Relaxed surfaces of Ta3Zr2MgC6 (C2/m)

Miller indices refer to the conventional cell with roughly a = 5.6 Å, b = 9.7 Å, c = 5.6 Å, beta = 109.5°. A slab's termination, or an adsorbate's site, needn't be the most stable one. Unless it was free, the lattice is the bulk crystal's, which may come from another functional.

A (131) slab (24 C, 4 Mg, 12 Ta and 8 Zr atoms), relaxed in r2SCAN:
48
Lattice="7.1677 0 0 2.8454 8.6707 0 0 0 21.9208" pbc="T T F"
Mg 5.02 0.737 7.547
C 5.69 3.048 7.519
C 1.445 4.405 7.477
C 4.283 5.748 7.549
Zr 5.015 7.937 7.534
C 2.857 1.544 7.605
Zr 7.873 2.202 7.565
C 7.187 7.131 7.621
C 2.85 8.59 7.597
Ta 3.547 3.66 7.747
Ta 6.451 5.063 7.746
Ta 9.279 6.489 7.724
Ta 0.015 0.015 9.797
Ta 2.854 1.431 9.796
C 0.741 2.082 9.816
Zr 5.753 2.841 9.814
C 3.56 3.573 9.807
Mg 1.416 4.306 9.846
C 6.451 5.092 9.819
C 9.268 6.567 9.761
Ta 7.133 7.282 9.841
C 5.019 8.002 9.76
C 5.003 0.664 9.86
Zr 4.281 5.807 9.884
Zr 2.14 6.46 12.036
C 0.015 0.024 12.114
Zr 4.99 0.755 12.107
C 2.834 1.515 12.104
Ta 0.722 2.165 12.124
C 5.74 2.932 12.061
Ta 3.561 3.581 12.124
Ta 6.456 4.985 12.08
C 7.138 7.175 12.102
Mg 5.005 7.961 12.074
C 1.401 4.265 12.161
C 4.32 5.7 12.159
Ta 4.309 5.778 14.197
Ta 7.138 7.204 14.175
Ta 2.873 8.607 14.174
C 0.719 2.052 14.316
C 3.571 3.677 14.324
C 6.401 5.136 14.299
C 5.053 0.549 14.402
Zr 2.869 1.394 14.356
Mg 5.723 2.86 14.374
Zr 8.573 4.33 14.387
C 9.306 6.519 14.372
C 4.976 7.862 14.444

A (131) slab with H added as an adsorbate (24 C, 1 H, 4 Mg, 12 Ta and 8 Zr atoms), relaxed in r2SCAN with the first 24 atoms held:
49
Lattice="7.1677 0 0 2.8454 8.6707 0 0 0 21.9208" pbc="T T F"
C 1.445 4.405 6.227
Mg 5.02 0.737 6.297
Zr 7.873 2.202 6.315
C 5.69 3.048 6.269
C 4.283 5.748 6.299
Zr 5.015 7.937 6.284
C 2.85 8.59 6.347
C 2.857 1.544 6.355
C 7.187 7.131 6.371
Ta 3.547 3.66 6.497
Ta 6.451 5.063 6.496
Ta 9.279 6.489 6.474
Ta 0.015 0.015 8.547
Ta 2.854 1.431 8.546
C 9.268 6.567 8.511
C 5.019 8.002 8.51
C 5.003 0.664 8.61
C 0.741 2.082 8.566
Zr 5.753 2.841 8.564
C 3.56 3.573 8.557
Mg 1.416 4.306 8.596
C 6.451 5.092 8.569
Zr 4.281 5.807 8.634
Ta 7.133 7.282 8.591
C 5.74 2.93 10.813
Ta 3.566 3.579 10.843
Ta 6.454 4.98 10.797
Zr 2.141 6.459 10.782
Mg 5.008 7.955 10.812
C 0.014 0.019 10.868
Zr 4.994 0.769 10.86
C 2.834 1.506 10.854
Ta 0.721 2.173 10.852
C 1.4 4.266 10.901
C 4.321 5.693 10.902
C 7.135 7.176 10.861
Ta 4.299 5.756 12.936
Ta 7.114 7.148 12.906
Ta 2.932 8.579 12.912
Zr 2.84 1.418 13.078
C 0.724 2.052 13.068
Mg 5.749 2.926 13.088
C 3.568 3.676 13.082
Zr 8.58 4.325 13.122
C 6.405 5.146 13.074
C 2.144 6.513 13.113
C 4.979 7.86 13.183
C 5.086 0.575 13.257
H 4.906 0.981 14.284

A (131) slab with S added as an adsorbate (24 C, 4 Mg, 1 S, 12 Ta and 8 Zr atoms), relaxed in r2SCAN with the first 24 atoms held:
49
Lattice="7.1677 0 0 2.8454 8.6707 0 0 0 21.9208" pbc="T T F"
C 1.445 4.405 6.227
Mg 5.02 0.737 6.297
Zr 7.873 2.202 6.315
C 5.69 3.048 6.269
C 4.283 5.748 6.299
Zr 5.015 7.937 6.284
C 2.85 8.59 6.347
C 2.857 1.544 6.355
C 7.187 7.131 6.371
Ta 3.547 3.66 6.497
Ta 6.451 5.063 6.496
Ta 9.279 6.489 6.474
Ta 0.015 0.015 8.547
Ta 2.854 1.431 8.546
C 9.268 6.567 8.511
C 5.019 8.002 8.51
C 5.003 0.664 8.61
C 0.741 2.082 8.566
Zr 5.753 2.841 8.564
C 3.56 3.573 8.557
Mg 1.416 4.306 8.596
C 6.451 5.092 8.569
Zr 4.281 5.807 8.634
Ta 7.133 7.282 8.591
Zr 4.984 0.764 10.847
C 2.833 1.521 10.84
C 5.748 2.938 10.81
Ta 6.456 4.987 10.817
Zr 2.142 6.46 10.781
C 7.139 7.176 10.844
Mg 5.008 7.976 10.809
C 0.009 0.029 10.852
Ta 0.727 2.184 10.862
Ta 3.554 3.58 10.937
C 1.409 4.266 10.93
C 4.33 5.722 10.916
Ta 4.339 5.879 12.948
Ta 7.161 7.203 12.913
Ta 2.843 8.636 12.906
C 0.715 2.032 13.041
C 3.616 3.665 13.013
C 5.058 0.543 13.136
Mg 5.777 2.84 13.113
C 6.407 5.141 13.079
C 2.141 6.527 13.122
Zr 2.852 1.367 13.164
Zr 8.537 4.345 13.187
C 4.986 7.872 13.169
S 3.382 3.461 14.763

A (131) slab with S added as an adsorbate (24 C, 4 Mg, 1 S, 12 Ta and 8 Zr atoms), relaxed in r2SCAN with the first 24 atoms held:
49
Lattice="7.1677 0 0 2.8454 8.6707 0 0 0 21.9208" pbc="T T F"
C 1.445 4.405 6.227
Mg 5.02 0.737 6.297
Zr 7.873 2.202 6.315
C 5.69 3.048 6.269
C 4.283 5.748 6.299
Zr 5.015 7.937 6.284
C 2.85 8.59 6.347
C 2.857 1.544 6.355
C 7.187 7.131 6.371
Ta 3.547 3.66 6.497
Ta 6.451 5.063 6.496
Ta 9.279 6.489 6.474
Ta 0.015 0.015 8.547
Ta 2.854 1.431 8.546
C 9.268 6.567 8.511
C 5.019 8.002 8.51
C 5.003 0.664 8.61
C 0.741 2.082 8.566
Zr 5.753 2.841 8.564
C 3.56 3.573 8.557
Mg 1.416 4.306 8.596
C 6.451 5.092 8.569
Zr 4.281 5.807 8.634
Ta 7.133 7.282 8.591
C 5.741 2.937 10.8
Ta 6.447 4.996 10.799
Zr 2.129 6.454 10.78
Mg 5.012 7.962 10.812
C 0.021 0.02 10.855
Zr 4.98 0.733 10.908
C 2.836 1.519 10.852
Ta 0.726 2.174 10.868
Ta 3.558 3.576 10.851
C 1.399 4.264 10.905
C 4.315 5.691 10.897
C 7.129 7.172 10.854
Ta 4.278 5.759 12.931
Ta 2.953 8.582 12.909
Ta 7.101 7.139 12.976
C 5.099 0.658 13.106
C 0.725 2.064 13.057
Mg 5.746 2.936 13.089
C 3.569 3.689 13.073
Zr 8.572 4.322 13.127
C 6.414 5.158 13.069
C 2.156 6.52 13.119
C 4.953 7.857 13.146
Zr 2.862 1.412 13.161
S 4.695 0.273 14.799
